Relaxed point defects in CdInTeSb (Pmn21)

Each is one defect in a periodic cell, named by the atoms that it adds and removes. Nearby atoms may have rearranged, and its site needn't be the most stable one. Unless it was free, the lattice is the bulk crystal's, which may come from another functional.

Sb in place of one Cd atom (Cd11In12Sb13Te12, charge +3), relaxed in r2SCAN:
48
Lattice="0 9.2871 -6.5675 0 9.2871 6.5675 13.8781 0 0" pbc="T T T"
Te 2.318 8.139 -4.888
Te 11.559 8.143 -4.888
Te 6.938 8.141 -4.848
In 6.937 5.718 -3.339
In 2.452 5.783 -3.317
In 11.425 5.787 -3.318
Cd 2.412 10.46 -3.268
Cd 11.457 10.464 -3.267
Cd 6.937 10.501 -3.243
Sb -0.001 5.729 -1.768
Sb -0.001 15.125 -1.697
Sb 4.653 15.195 -1.733
Sb 9.223 15.196 -1.736
Sb 4.678 5.824 -1.648
Sb 9.197 5.826 -1.649
Te 13.874 10.439 -1.559
Te 4.635 10.471 -1.545
Te 9.237 10.473 -1.544
In 4.646 12.928 -0.055
In 9.231 12.931 -0.055
In 4.654 3.505 -0.048
In 9.222 3.507 -0.049
Sb 13.875 8.045 -0.019
Cd 4.71 8.077 -0.037
Cd 9.16 8.078 -0.038
Cd -0.001 17.334 0.035
Cd 4.657 17.359 0.033
Cd 9.22 17.358 0.033
In -0.001 3.492 0.093
In -0.001 12.96 0.112
Sb 2.35 3.393 1.596
Sb 6.938 3.388 1.583
Sb 11.525 3.396 1.596
Sb 6.938 12.749 1.568
Sb 2.351 12.77 1.612
Sb 11.525 12.772 1.613
Te 2.272 8.115 1.674
Te 11.602 8.119 1.673
Te 6.937 8.151 1.729
In 6.937 5.686 3.193
In 2.314 5.606 3.304
In 11.564 5.611 3.302
Cd 2.293 10.602 3.341
Cd 6.937 10.553 3.287
Cd 11.58 10.608 3.346
Te 4.623 10.403 4.944
Te 9.25 10.403 4.944
Te 13.876 10.436 4.993

Cd in place of one Te atom (Cd13In12Sb12Te11, charge +2), relaxed in r2SCAN:
48
Lattice="0 9.2871 -6.5675 0 9.2871 6.5675 13.8781 0 0" pbc="T T T"
Te 2.309 8.078 -4.882
Te 6.942 8.137 -4.863
Te 11.573 8.106 -4.859
Cd 2.832 10.514 -3.615
In 6.943 5.707 -3.353
Cd 11.287 10.513 -3.442
In 2.362 5.683 -3.29
Cd 6.925 10.506 -3.273
In 11.51 5.73 -3.248
Sb 0.006 5.803 -1.742
Sb 9.2 5.821 -1.673
Sb 4.666 5.853 -1.713
Sb 4.661 15.158 -1.71
Sb 9.203 15.176 -1.695
Sb 13.874 15.182 -1.73
Te 4.656 10.423 -1.524
Te 9.216 10.428 -1.528
Cd 12.739 10.452 -0.765
In 4.657 3.586 -0.059
In 4.641 12.899 -0.06
In 9.186 12.909 -0.05
In 0.001 3.539 -0.047
In 9.237 3.543 -0.018
Cd 4.614 8.009 0.032
Cd 9.194 8.008 0.034
Cd 4.644 17.343 0.017
Cd 9.243 17.37 0.035
Cd 13.873 17.378 0.019
Cd 13.865 7.741 0.208
In 13.865 13.168 0.19
Sb 2.321 3.52 1.544
Sb 6.935 3.425 1.592
Sb 11.582 3.486 1.579
Sb 2.353 12.694 1.584
Sb 6.916 12.704 1.592
Sb 11.478 12.746 1.615
Te 6.909 8.147 1.707
Te 11.511 8.144 1.724
Te 2.312 8.151 1.709
In 6.935 5.716 3.21
In 2.347 5.728 3.288
In 11.521 5.704 3.306
Cd 2.321 10.516 3.335
Cd 6.928 10.511 3.326
Cd 11.563 10.534 3.34
Te 0.002 10.436 4.974
Te 4.619 10.438 4.997
Te 9.252 10.437 4.986

Cd in place of one Te atom (Cd13In12Sb12Te11, charge +4), relaxed in r2SCAN:
48
Lattice="0 9.2871 -6.5675 0 9.2871 6.5675 13.8781 0 0" pbc="T T T"
Te 11.617 8.039 -4.922
Te 2.351 8.073 -4.917
Te 6.987 8.144 -4.927
Cd 11.064 10.504 -3.759
Cd 2.839 10.493 -3.635
In 6.894 5.716 -3.465
Cd 6.753 10.492 -3.384
In 2.482 5.693 -3.346
In 11.564 5.906 -3.029
Sb 0.149 5.773 -1.756
Sb 9.122 5.81 -1.751
Sb 0.091 15.214 -1.792
Sb 9.189 15.231 -1.78
Sb 4.724 5.847 -1.707
Sb 4.721 15.17 -1.703
Te 9.237 10.453 -1.6
Te 4.646 10.4 -1.532
In 0.098 3.507 -0.077
In 4.684 3.553 -0.098
In 9.233 3.565 -0.079
In 4.692 12.885 -0.119
In 9.135 13.058 -0.054
Cd 9.16 7.897 0.034
Cd 4.668 8 0.014
Cd 0.055 17.378 -0.011
Cd 4.671 17.371 -0.008
Cd 9.292 17.369 -0.008
In 0.117 13.365 0.255
Cd 0.089 7.502 0.358
Cd 11.236 10.458 0.352
Sb 11.61 3.52 1.448
Sb 2.38 3.502 1.534
Sb 6.964 3.423 1.551
Sb 2.446 12.685 1.576
Sb 6.917 12.658 1.582
Sb 11.543 12.923 1.6
Te 2.406 8.139 1.72
Te 11.575 8.067 1.75
Te 6.934 8.171 1.7
In 6.917 5.713 3.143
In 2.462 5.71 3.255
Cd 2.364 10.506 3.308
Cd 6.955 10.496 3.346
In 11.56 5.478 3.432
Cd 11.62 10.65 3.433
Te 0.069 10.423 4.95
Te 4.648 10.43 4.965
Te 9.281 10.445 4.965

Cd in place of one Te atom (Cd13In12Sb12Te11, charge -2), relaxed in r2SCAN:
48
Lattice="0 9.2871 -6.5675 0 9.2871 6.5675 13.8781 0 0" pbc="T T T"
Te 6.873 8.111 -4.892
Te 11.51 8.136 -4.882
Te 2.277 8.313 -4.665
In 2.282 5.742 -3.381
In 11.608 5.655 -3.358
Cd 6.764 10.542 -3.372
Cd 11.135 10.551 -3.34
In 6.884 5.726 -3.225
Cd 1.78 10.384 -1.958
Sb 0.026 5.707 -1.677
Sb 9.281 5.875 -1.733
Sb 4.569 15.113 -1.661
Sb 9.282 15.121 -1.731
Sb 0.021 15.313 -1.702
Sb 4.536 5.822 -1.64
Te 8.932 10.465 -1.551
Te 4.62 10.452 -1.517
Cd 12.868 10.27 -1.306
In 0.24 12.723 -0.589
Cd 0.531 8.137 -0.433
In 9.242 3.619 -0.042
Cd 9.367 8.078 0.022
In 9.364 12.875 0.019
Cd 9.215 17.324 -0.018
In 0.088 3.485 0.058
In 4.428 3.555 0.094
Cd 4.745 8.059 0.057
In 4.66 12.856 0.063
Cd 4.457 17.333 0.067
Cd 0.07 17.418 0.131
Sb 11.835 12.749 1.404
Sb 6.883 3.489 1.537
Te 11.789 8.179 1.522
Sb 2.245 12.774 1.52
Sb 11.546 3.484 1.587
Sb 7.01 12.777 1.623
Te 2.422 8.111 1.73
Te 7.042 8.125 1.753
Sb 2.234 3.153 1.882
In 2.28 5.659 3.213
In 11.619 5.828 3.202
Cd 11.599 10.558 3.156
In 6.909 5.697 3.319
Cd 2.307 10.572 3.259
Cd 6.941 10.551 3.331
Te 13.869 10.423 4.966
Te 4.596 10.452 5.005
Te 9.309 10.464 4.96

Cd in place of one Te atom (Cd13In12Sb12Te11, charge -4), relaxed in r2SCAN:
48
Lattice="0 9.2871 -6.5675 0 9.2871 6.5675 13.8781 0 0" pbc="T T T"
Te 2.345 8.209 -4.892
Te 6.939 8.184 -4.898
Te 11.535 8.209 -4.894
In 2.185 5.731 -3.345
In 11.694 5.732 -3.343
In 6.938 5.777 -3.273
Cd 6.939 10.565 -3.216
Cd 2.118 10.767 -2.972
Cd 11.76 10.765 -2.975
Cd 0.001 9.017 -2.416
Sb 4.572 5.908 -1.732
Sb 9.305 5.911 -1.733
Sb 4.578 15.039 -1.68
Sb 9.303 15.038 -1.68
Sb 0.001 6.159 -1.536
Te 4.643 10.507 -1.532
Te 9.236 10.509 -1.532
Sb 0.001 14.775 -1.517
In 13.876 11.604 -1.046
In 0.002 3.612 -0.185
In 4.599 3.658 -0.018
In 9.284 3.661 -0.02
Cd 4.6 8.093 0.037
Cd 9.281 8.095 0.036
Cd 0.001 17.169 -0.04
Cd 4.587 17.296 -0.036
Cd 9.292 17.296 -0.037
In 4.467 12.869 0.187
In 9.413 12.869 0.188
Cd 0.002 9.047 0.398
Sb 1.925 12.8 1.467
Sb 11.955 12.8 1.468
Sb 2.284 3.462 1.555
Sb 6.942 3.47 1.567
Sb 11.597 3.462 1.554
Sb 6.94 12.792 1.612
Te 6.94 8.121 1.754
Te 2.381 8.17 1.84
Te 11.5 8.17 1.84
In 2.194 5.704 3.298
In 6.941 5.672 3.345
In 11.688 5.704 3.297
Cd 6.94 10.573 3.311
Cd 2.304 10.711 3.281
Cd 11.576 10.71 3.282
Te 0.002 10.34 5.005
Te 4.624 10.49 4.999
Te 9.255 10.491 4.999

Cd in place of one Te atom (Cd13In12Sb12Te11, charge -3, atomic moments summing to 0.4 μB), relaxed in r2SCAN:
48
Lattice="0 9.2871 -6.5675 0 9.2871 6.5675 13.8781 0 0" pbc="T T T"
Te 6.939 8.185 -4.889
Te 2.329 8.242 -4.839
Te 11.552 8.242 -4.84
In 2.234 5.72 -3.384
In 11.647 5.72 -3.385
In 6.94 5.787 -3.25
Cd 6.94 10.585 -3.278
Cd 2.206 10.8 -2.833
Cd 11.674 10.801 -2.832
Cd 0.001 9.101 -2.488
Sb 4.566 5.896 -1.721
Sb 9.316 5.897 -1.723
Sb 4.575 15.082 -1.677
Sb 9.304 15.083 -1.676
Sb 0.001 5.945 -1.593
Sb 0.002 14.879 -1.552
Te 4.72 10.516 -1.502
Te 9.16 10.517 -1.501
In 0.002 11.766 -1.056
In -0.001 3.531 -0.059
In 4.589 3.642 -0.012
In 9.291 3.645 -0.012
Cd 4.618 8.088 0.032
Cd 9.263 8.088 0.032
Cd 0.001 17.216 -0.004
Cd 4.579 17.328 -0.013
Cd 9.3 17.329 -0.012
Cd 0.001 8.298 0.166
In 4.491 12.897 0.17
In 9.389 12.897 0.171
Sb 1.935 12.796 1.419
Sb 11.944 12.796 1.419
Sb 2.305 3.449 1.62
Sb 6.94 3.507 1.564
Sb 11.573 3.451 1.621
Sb 6.94 12.819 1.623
Te 6.941 8.135 1.759
Te 2.352 8.21 1.78
Te 11.529 8.211 1.78
In 2.207 5.751 3.285
In 11.673 5.752 3.287
Cd 6.941 10.591 3.316
Cd 2.288 10.738 3.264
Cd 11.591 10.738 3.264
In 6.94 5.702 3.354
Te 0.001 10.358 5.004
Te 4.605 10.494 4.986
Te 9.276 10.495 4.987

Cd in place of one Sb atom (Cd13In12Sb11Te12, charge -3), relaxed in r2SCAN:
48
Lattice="0 9.2871 -6.5675 0 9.2871 6.5675 13.8781 0 0" pbc="T T T"
Te 6.939 8.102 -4.875
Te 2.417 8.18 -4.733
Te 11.461 8.181 -4.733
In 2.313 5.681 -3.308
In 6.939 5.689 -3.295
In 11.565 5.682 -3.307
Cd 6.941 10.538 -3.308
Cd 2.312 10.604 -3.229
Cd 11.568 10.607 -3.23
Sb 4.472 15.092 -1.808
Sb 9.405 15.094 -1.81
Sb 0.001 5.841 -1.686
Sb 4.63 5.809 -1.682
Sb 9.248 5.81 -1.681
Te 0 10.448 -1.575
Te 4.661 10.498 -1.572
Te 9.22 10.5 -1.57
Cd 0.002 15.399 -1.575
In 0.001 13.077 -0.195
In 0.001 3.484 -0.12
In 4.627 3.505 -0.033
In 9.254 3.507 -0.031
Cd 0.001 8.087 -0.017
Cd 4.652 8.074 -0.031
Cd 9.23 8.076 -0.031
In 4.554 12.934 0.018
In 9.325 12.937 0.018
Cd 4.604 17.214 -0.005
Cd 9.274 17.215 -0.006
Cd -0.001 17.268 0.26
Sb 2.308 3.453 1.533
Sb 11.573 3.458 1.534
Sb 6.94 12.75 1.549
Sb 6.94 3.479 1.587
Te 2.353 8.171 1.604
Te 11.528 8.172 1.605
Sb 2.238 12.682 1.624
Sb 11.64 12.684 1.623
Te 6.941 8.065 1.696
In 1.999 5.737 3.243
In 11.88 5.739 3.246
Cd 6.94 10.494 3.219
Cd 2.313 10.473 3.324
Cd 11.566 10.475 3.324
In 6.938 5.676 3.429
Te 0 10.324 5.013
Te 4.669 10.362 4.973
Te 9.211 10.364 4.973

In in place of one Te atom (Cd12In13Sb12Te11, charge +3), relaxed in r2SCAN:
48
Lattice="0 9.2871 -6.5675 0 9.2871 6.5675 13.8781 0 0" pbc="T T T"
Te 2.32 8.024 -4.864
Te 11.561 8.025 -4.864
Te 6.939 8.107 -4.824
Cd 2.869 10.462 -3.636
Cd 11.041 10.466 -3.628
In 6.937 5.668 -3.343
In 2.385 5.639 -3.238
In 11.496 5.64 -3.238
Cd 6.952 10.425 -3.169
In 13.868 12.033 -2.776
Sb 0.002 5.779 -1.742
Sb 4.679 5.815 -1.667
Sb 9.198 5.822 -1.671
Sb 4.719 15.123 -1.661
Sb 9.159 15.124 -1.659
Sb 0.001 15.17 -1.724
Te 4.637 10.391 -1.505
Te 9.263 10.394 -1.503
In 0.001 3.499 -0.091
In 4.725 3.517 -0.054
In 9.149 3.523 -0.06
In 4.689 12.853 -0.035
In 9.188 12.855 -0.031
Cd 4.644 7.985 0.055
Cd 9.233 7.987 0.058
Cd 4.661 17.316 0.051
Cd 9.219 17.319 0.053
Cd 0.001 17.391 0.074
In 0.001 13.258 0.342
Cd -0.001 7.514 0.378
Sb 11.554 3.527 1.549
Sb 2.32 3.522 1.556
Sb 6.937 12.647 1.633
Sb 2.399 12.68 1.605
Sb 11.48 12.682 1.606
Sb 6.941 3.338 1.665
Te 2.349 8.129 1.739
Te 6.937 8.124 1.715
Te 11.529 8.127 1.742
In 6.939 5.689 3.189
In 11.454 5.748 3.337
In 2.424 5.751 3.335
Cd 2.32 10.502 3.35
Cd 6.938 10.457 3.365
Cd 11.556 10.502 3.351
Te -0.001 10.387 4.976
Te 4.615 10.389 5.016
Te 9.261 10.391 5.016

In in place of one Te atom (Cd12In13Sb12Te11, charge -3), relaxed in r2SCAN:
48
Lattice="0 9.2871 -6.5675 0 9.2871 6.5675 13.8781 0 0" pbc="T T T"
Te 2.367 8.124 -4.958
Te 11.514 8.124 -4.957
Te 6.94 8.196 -4.917
In 2.269 5.777 -3.295
In 6.939 5.78 -3.347
In 11.609 5.775 -3.295
Cd 2.144 10.5 -3.229
Cd 11.734 10.5 -3.229
Cd 6.938 10.563 -3.186
Sb 4.633 5.927 -1.725
Sb 9.245 5.928 -1.726
In 0 10.189 -1.67
Sb 4.63 15.035 -1.711
Sb 9.249 15.035 -1.711
Sb -0.001 5.99 -1.609
Te 4.602 10.465 -1.597
Te 9.276 10.465 -1.598
Sb 0.001 15.068 -1.636
In 0.002 12.528 -0.263
In 0.002 3.612 -0.112
In 4.602 3.654 -0.054
In 9.28 3.655 -0.055
Cd 4.641 17.281 -0.066
Cd 9.241 17.281 -0.065
Cd 4.62 8.113 0.036
Cd 9.261 8.114 0.035
Cd 0.001 17.313 -0.007
In 4.567 12.821 0.06
In 9.312 12.82 0.059
Cd 0 8.262 0.169
Sb 2.314 3.409 1.541
Sb 6.941 3.412 1.526
Sb 11.567 3.409 1.541
Sb 6.94 12.747 1.607
Sb 2.206 12.799 1.608
Sb 11.674 12.799 1.607
Te 6.94 8.13 1.746
Te 2.378 8.089 1.808
Te 11.501 8.089 1.809
In 6.94 5.643 3.242
In 2.275 5.638 3.277
In 11.605 5.638 3.277
Cd 6.942 10.547 3.33
Cd 2.318 10.565 3.274
Cd 11.564 10.566 3.274
Te 0.002 10.414 4.974
Te 4.624 10.463 4.995
Te 9.258 10.463 4.995

In in place of one Te atom (Cd12In13Sb12Te11, charge +2, atomic moments summing to 0.5 μB), loosely relaxed in r2SCAN:
48
Lattice="0 9.2871 -6.5675 0 9.2871 6.5675 13.8781 0 0" pbc="T T T"
Te 2.321 8.055 -4.864
Te 11.559 8.055 -4.864
Te 6.939 8.125 -4.825
Cd 2.853 10.493 -3.625
Cd 11.037 10.497 -3.63
In 6.937 5.682 -3.344
In 2.365 5.667 -3.249
In 11.517 5.667 -3.247
Cd 6.946 10.469 -3.189
In -0.001 11.794 -2.73
Sb 0.002 5.774 -1.717
Sb 4.673 5.845 -1.681
Sb 9.204 5.851 -1.686
Sb 0.001 15.097 -1.659
Sb 4.68 15.108 -1.665
Sb 9.2 15.108 -1.663
Te 4.64 10.406 -1.5
Te 9.252 10.407 -1.502
In 13.876 3.481 -0.066
In 4.7 3.555 -0.057
In 9.173 3.56 -0.064
In 4.638 12.859 0.009
In 9.244 12.858 0.01
Cd 4.662 17.308 0.039
Cd 9.217 17.309 0.041
Cd 4.655 7.998 0.069
Cd 9.225 8 0.069
In 0.003 12.757 0.064
Cd 0 17.339 0.058
Cd 0.001 7.544 0.373
Sb 11.54 3.558 1.549
Sb 6.939 3.379 1.641
Sb 2.33 3.551 1.556
Sb 2.336 12.716 1.617
Sb 6.94 12.675 1.611
Sb 11.546 12.717 1.617
Te 6.94 8.128 1.747
Te 2.348 8.156 1.745
Te 11.532 8.157 1.745
In 6.94 5.687 3.236
In 2.353 5.773 3.346
In 11.526 5.774 3.346
Cd 2.333 10.547 3.355
Cd 6.939 10.501 3.36
Cd 11.545 10.547 3.355
Te 0 10.372 4.986
Te 4.626 10.406 5.027
Te 9.252 10.406 5.027

In in place of one Sb atom (Cd12In13Sb11Te12, charge -2), relaxed in r2SCAN:
48
Lattice="0 9.2871 -6.5675 0 9.2871 6.5675 13.8781 0 0" pbc="T T T"
Te 6.938 8.118 -4.863
Te 2.362 8.163 -4.792
Te 11.515 8.165 -4.792
In 2.306 5.694 -3.316
In 6.938 5.698 -3.296
In 11.571 5.695 -3.314
Cd 6.94 10.539 -3.287
Cd 2.31 10.567 -3.246
Cd 11.571 10.568 -3.245
Sb 4.558 15.108 -1.763
Sb 9.328 15.108 -1.765
Sb 0 5.847 -1.687
Sb 4.621 5.825 -1.693
Sb 9.255 5.825 -1.692
Te 0.002 10.431 -1.573
Te 4.647 10.479 -1.575
Te 9.233 10.481 -1.575
In 0.004 15.275 -1.634
In 0.001 3.536 -0.062
In 13.877 12.979 -0.13
In 4.622 3.532 -0.038
In 9.258 3.532 -0.039
Cd 0.001 8.07 0.013
Cd 4.638 8.069 -0.016
Cd 9.241 8.071 -0.017
In 4.581 12.908 0.007
In 9.297 12.91 0.008
Cd 4.612 17.26 0.014
Cd 9.264 17.261 0.014
Cd 13.877 17.297 0.116
Sb 2.321 3.454 1.559
Sb 6.94 3.46 1.574
Sb 11.559 3.454 1.558
Te 2.346 8.152 1.644
Te 11.534 8.152 1.643
Sb 2.265 12.692 1.612
Sb 6.939 12.74 1.569
Sb 11.611 12.693 1.615
Te 6.94 8.091 1.692
In 2.148 5.725 3.266
In 6.943 5.686 3.341
In 11.74 5.725 3.264
Cd 2.315 10.487 3.318
Cd 6.939 10.5 3.254
Cd 11.564 10.486 3.318
Te 0 10.403 5.004
Te 4.653 10.389 4.98
Te 9.226 10.389 4.979

In in place of one Cd atom (Cd11In13Sb12Te12, charge +1), relaxed in r2SCAN:
48
Lattice="0 9.2871 -6.5675 0 9.2871 6.5675 13.8781 0 0" pbc="T T T"
Te 2.312 8.138 -4.871
Te 6.938 8.134 -4.86
Te 11.564 8.143 -4.871
In 2.366 5.738 -3.315
In 6.938 5.714 -3.317
In 11.512 5.742 -3.316
Cd 2.342 10.499 -3.258
Cd 6.937 10.512 -3.259
Cd 11.528 10.505 -3.257
Sb -0.001 5.792 -1.724
Sb 4.642 5.842 -1.678
Sb 9.234 5.844 -1.679
Sb 13.877 15.127 -1.699
Sb 4.631 15.152 -1.705
Sb 9.246 15.153 -1.708
Te 4.63 10.449 -1.568
Te 9.243 10.449 -1.566
Te 13.874 10.434 -1.564
In 0 3.543 0.023
In 4.634 3.553 -0.032
In 9.243 3.555 -0.033
In 13.875 8.029 -0.012
Cd 4.646 8.066 0.004
Cd 9.225 8.064 0.007
In -0.001 12.891 0.02
In 4.633 12.882 -0.032
In 9.242 12.884 -0.034
Cd -0.001 17.33 0.026
Cd 9.242 17.348 0.024
Cd 4.635 17.351 0.024
Sb 2.327 3.423 1.594
Sb 6.938 3.426 1.586
Sb 11.55 3.427 1.593
Sb 2.325 12.743 1.595
Sb 6.938 12.731 1.584
Sb 11.55 12.746 1.594
Te 2.289 8.13 1.686
Te 6.936 8.135 1.711
Te 11.585 8.137 1.687
In 6.937 5.701 3.244
In 2.313 5.68 3.271
In 11.564 5.685 3.267
Cd 2.297 10.547 3.314
Cd 6.938 10.524 3.301
Cd 11.576 10.555 3.318
Te 4.618 10.43 4.97
Te 9.256 10.429 4.971
Te 13.876 10.436 4.995

Te in place of one Sb atom (Cd24In24Sb23Te25, charge +1), relaxed in r2SCAN:
96
Lattice="0 9.2871 -13.135 0 -9.2871 -13.135 -13.8781 9.2871 0" pbc="T T T"
Te -11.563 8.125 -24.567
Cd -2.329 1.21 -22.959
In -11.565 5.705 -23.011
In -6.952 5.705 -23.02
Sb -9.253 5.845 -21.395
Sb -4.644 5.848 -21.363
Te -4.631 1.139 -21.274
Te 0.001 1.143 -21.295
Cd -4.625 -1.24 -19.676
Cd 0 -1.246 -19.669
In -9.251 3.577 -19.725
In -4.652 3.553 -19.731
Cd -9.254 8.05 -19.675
In -0.001 3.46 -19.636
Sb -11.56 3.436 -18.111
Sb -6.947 3.437 -18.102
Sb -2.349 3.449 -18.108
Sb -11.53 12.738 -18.107
Te -6.932 -1.154 -17.987
Te -2.313 -1.157 -17.992
Te -11.566 8.127 -17.991
Te -6.947 8.133 -17.987
In -2.316 -3.581 -16.44
Cd -11.57 1.227 -16.398
Cd -6.939 1.227 -16.388
Cd -2.313 1.22 -16.39
In -11.562 5.703 -16.44
In -6.941 5.71 -16.441
In -2.309 5.711 -16.427
Cd -11.568 10.507 -16.392
Cd -6.942 10.514 -16.386
Sb -4.624 -3.444 -14.825
Sb 0 -3.444 -14.835
Sb -9.254 5.845 -14.825
Sb -4.628 5.841 -14.832
Sb 0 5.844 -14.825
Te -0.001 -8.143 -14.709
Te -9.261 1.149 -14.71
Te -4.62 1.146 -14.705
Te -0.001 1.149 -14.707
Te -9.261 10.436 -14.705
Te -4.621 10.435 -14.706
In -4.638 -5.713 -13.161
In -0.002 -5.713 -13.179
In -9.244 3.574 -13.163
In -4.628 3.574 -13.162
In -0.002 3.574 -13.16
In -9.255 12.863 -13.162
Cd -9.25 -1.237 -13.114
Cd -4.627 -1.239 -13.104
Cd 0.001 -1.242 -13.122
Cd -4.63 8.048 -13.112
Cd -0.001 8.05 -13.11
Cd -9.253 8.05 -13.104
Sb -2.315 3.446 -11.552
Sb -11.567 12.729 -11.553
Sb -2.3 -5.879 -11.55
Sb -11.581 3.408 -11.549
Sb -6.938 3.431 -11.543
Sb -6.944 12.718 -11.543
Te -6.94 -1.156 -11.423
Te -2.298 -1.141 -11.411
Te -11.58 8.141 -11.409
Te -6.94 8.13 -11.421
Te -2.316 8.128 -11.432
In -2.425 -3.584 -9.941
In -11.454 5.7 -9.937
In -6.93 5.704 -9.884
In -2.316 5.708 -9.876
Cd -11.549 1.209 -9.825
Cd -6.937 1.227 -9.824
Cd -2.329 1.253 -9.822
Cd -11.551 10.538 -9.822
Cd -6.94 10.514 -9.824
Te -0.001 -3.489 -8.262
Sb -4.628 5.842 -8.26
Sb -0.002 5.839 -8.262
Te -0.002 1.15 -8.158
Sb -9.236 5.849 -8.226
Te -9.247 1.141 -8.141
Te -4.63 1.154 -8.138
Te -9.249 10.444 -8.139
In -9.225 3.553 -6.594
In -4.625 3.576 -6.589
In 0.001 3.578 -6.576
Cd -4.642 -1.215 -6.534
Cd -0.002 -1.161 -6.504
Cd -9.238 8.075 -6.535
Sb -6.93 3.435 -4.967
Sb -2.317 3.439 -4.975
Te -2.318 -1.169 -4.869
Te -11.562 8.115 -4.87
Cd -2.312 1.23 -3.261
In -11.568 5.712 -3.291
In -6.935 5.71 -3.307
Sb -9.248 5.843 -1.698

One interstitial Cd atom (Cd25In24Sb24Te24, charge +2), relaxed in r2SCAN:
97
Lattice="0 9.2871 -13.135 0 -9.2871 -13.135 -13.8781 9.2871 0" pbc="T T T"
Te -11.556 8.144 -24.562
In -7.074 5.75 -23.1
Cd -2.318 1.216 -22.984
In -11.566 5.725 -23.015
Sb -4.663 5.815 -21.444
Sb -13.874 5.852 -21.399
Sb -9.275 5.865 -21.368
Te -4.627 1.111 -21.302
Te -0.003 1.114 -21.308
Cd -4.647 -1.254 -19.67
In -4.706 3.488 -19.745
In -9.255 3.575 -19.731
Cd -2.312 5.9 -19.705
Cd -13.86 8.039 -19.669
Cd -9.264 8.09 -19.675
In -13.804 12.774 -19.747
Sb -6.97 3.446 -18.088
Sb -2.316 3.43 -18.105
Sb -11.559 3.456 -18.114
Sb -11.539 12.735 -18.088
Te -6.942 -1.141 -17.988
Te -2.314 -1.125 -18.013
Te -11.562 8.145 -17.989
Te -6.964 8.148 -17.974
In -2.312 -3.544 -16.451
In -11.56 5.723 -16.45
Cd -6.962 1.224 -16.389
Cd -11.559 1.262 -16.396
In -6.966 5.725 -16.437
Cd -11.548 10.511 -16.392
Cd -6.95 10.549 -16.391
Cd -2.314 1.126 -16.29
In -2.317 5.711 -16.315
Sb -4.626 -3.426 -14.85
Sb 0.001 -3.427 -14.85
Sb -9.268 5.854 -14.819
Sb -4.674 5.857 -14.805
Sb -13.838 15.149 -14.806
Te -13.861 1.161 -14.701
Te -9.261 1.166 -14.701
Te -4.651 1.175 -14.7
Te -4.646 10.445 -14.7
Te -13.856 10.463 -14.7
Te -9.25 10.454 -14.701
In -4.632 -5.688 -13.183
In 0 -5.687 -13.183
In -9.26 3.584 -13.157
In -9.253 12.874 -13.159
Cd -9.261 -1.217 -13.121
Cd -4.621 -1.234 -13.133
Cd -0.009 -1.234 -13.134
In -4.646 3.59 -13.136
Cd -9.253 8.071 -13.121
Cd -4.627 8.067 -13.091
Cd 0 8.073 -13.09
In -13.874 12.88 -13.138
Sb -2.316 -5.881 -11.587
Sb -11.583 3.438 -11.55
Sb -2.32 3.463 -11.551
Sb -6.929 12.726 -11.55
Sb -6.958 3.456 -11.537
Sb -11.556 12.743 -11.542
Te -6.934 -1.109 -11.441
Te -2.314 -1.124 -11.439
Te -6.952 8.146 -11.431
Te -2.313 8.128 -11.429
Te -11.577 8.173 -11.44
In -2.312 -3.581 -9.993
In -11.43 5.747 -9.963
In -6.939 5.731 -9.88
In -2.311 5.715 -9.863
Cd -11.551 1.23 -9.833
Cd -6.959 1.262 -9.817
Cd -2.317 1.268 -9.84
Cd -11.549 10.548 -9.824
Cd -6.953 10.517 -9.832
Sb -13.842 5.816 -8.309
Sb -4.63 5.847 -8.265
Te -4.627 1.177 -8.16
Te -0.002 1.177 -8.165
Sb -9.229 5.869 -8.231
Te -9.262 1.169 -8.138
Te -9.249 10.453 -8.143
Cd -4.733 -1.167 -6.572
In -9.249 3.58 -6.59
In -4.651 3.59 -6.59
Cd -13.776 8.123 -6.572
In -13.857 12.877 -6.593
Cd -9.241 8.092 -6.537
Sb -6.946 3.458 -4.972
Sb -2.314 3.497 -5.014
Te -2.316 -1.077 -4.811
Te -11.541 8.147 -4.841
In -11.545 5.724 -3.302
In -6.943 5.727 -3.311
Cd -2.316 1.455 -3.146
Sb -9.24 5.857 -1.687
